Relaxed point defects in La4Ir (I41/amd)

Each is one defect in a periodic cell, named by the atoms that it adds and removes. Nearby atoms may have rearranged, and its site needn't be the most stable one. Unless it was free, the lattice is the bulk crystal's, which may come from another functional.

One La vacancy (Ir10La39), relaxed in PBEsol:
49
Lattice="4.3973 -4.3973 12.7737 4.3973 4.3973 21.2895 0 0 42.5789" pbc="T T T"
La 2.631 -2.237 8.947
La 2.64 2.118 16.737
La 2.587 -2.247 17.378
La 4.331 0.432 19.583
Ir 4.395 -2.196 20.219
Ir 4.381 2.12 22.286
La 4.416 -3.967 23.092
La 4.381 -0.416 23.167
La 2.675 2.519 25.042
La 6.166 -2.358 25.962
La 2.671 -2.246 25.952
La 4.437 0.458 27.98
La 4.442 3.946 28.078
Ir 4.406 -2.193 28.734
Ir 4.401 2.17 30.955
La 4.341 -3.973 31.637
La 4.421 -0.472 31.614
La 2.619 2.172 33.723
La 6.157 2.128 33.826
La 2.578 -2.237 34.436
La 6.081 -2.247 34.415
La 4.098 0.457 36.567
La 4.315 3.931 36.62
Ir 4.39 -2.186 37.231
Ir 4.353 2.187 39.466
La 4.544 -3.934 40.038
La 4.389 -0.467 40.118
La 6.152 2.16 42.239
La 2.603 2.13 42.318
La 2.683 -2.274 42.877
La 6.161 -2.219 42.928
La 4.473 3.95 45.048
La 4.619 0.477 45.053
Ir 4.367 -2.156 45.738
Ir 4.411 2.207 47.889
La 4.263 -3.961 48.601
La 4.363 -0.444 48.627
La 2.644 2.28 50.729
La 6.141 2.283 50.76
La 6.094 -2.244 51.526
La 4.392 0.574 53.519
La 4.282 3.99 53.607
Ir 4.38 -2.058 54.118
Ir 4.369 2.125 56.571
La 4.402 -0.588 57.019
La 6.141 2.134 59.298
La 6.176 -2.209 59.935
La 4.367 4.002 62.535
La 6.097 2.498 67.587

One Ir vacancy (Ir9La40), relaxed in PBEsol:
49
Lattice="4.3973 -4.3973 12.7737 4.3973 4.3973 21.2895 0 0 42.5789" pbc="T T T"
La 2.626 -2.314 8.817
La 4.358 -3.889 14.554
La 2.615 2.174 16.836
La 2.639 -2.11 17.361
La 4.372 0.445 19.567
Ir 4.39 -2.205 20.225
Ir 4.362 2.208 22.436
La 4.486 -3.957 23.089
La 4.46 -0.469 23.112
La 2.673 2.193 25.21
La 2.707 -2.238 25.896
La 6.323 -2.221 26.028
La 4.39 0.388 28.038
La 4.398 3.951 28.025
Ir 4.384 -2.224 28.86
Ir 4.39 2.169 30.935
La 4.282 -3.97 31.633
La 4.278 -0.488 31.647
La 2.607 2.166 33.731
La 6.16 2.205 33.71
La 2.425 -2.217 34.547
La 6.084 -2.213 34.454
La 4.365 0.408 36.524
La 4.403 3.961 36.545
Ir 4.401 -2.207 37.355
Ir 4.368 2.191 39.32
La 4.436 -3.987 40.097
La 4.442 -0.439 40.101
La 2.587 2.191 42.217
La 6.149 2.199 42.23
La 2.609 -2.16 42.932
La 6.156 -2.154 42.928
La 4.392 0.474 45.045
La 4.364 3.974 45.037
Ir 4.389 -2.195 45.674
Ir 4.406 2.163 47.819
La 4.379 -4.171 48.482
La 4.383 -0.511 48.574
La 2.644 2.174 50.688
La 6.106 2.154 50.702
La 6.108 -2.318 51.382
La 4.372 0.417 53.419
La 4.368 3.953 53.45
Ir 4.372 -2.212 54.169
La 4.375 -0.273 57.001
La 6.152 2.169 59.385
La 6.127 -2.136 59.917
La 4.352 3.907 62.132
La 6.172 2.166 67.797
